Relaxed crystal structures

BeBO2F (P-6m2), relaxed in r2SCAN:
{"group": "P-6m2", "cell": {"a": 7.46, "c": 2.863}, "sites": [["Be", "3j", 0.4655, 0.5345, 0], ["B", "3j", 0.107, 0.893, 0], ["O", "3j", 0.2117, 0.7883, 0], ["O", "3j", 0.8939, 0.1061, 0], ["F", "3k", 0.5218, 0.4782, 0.5]]}
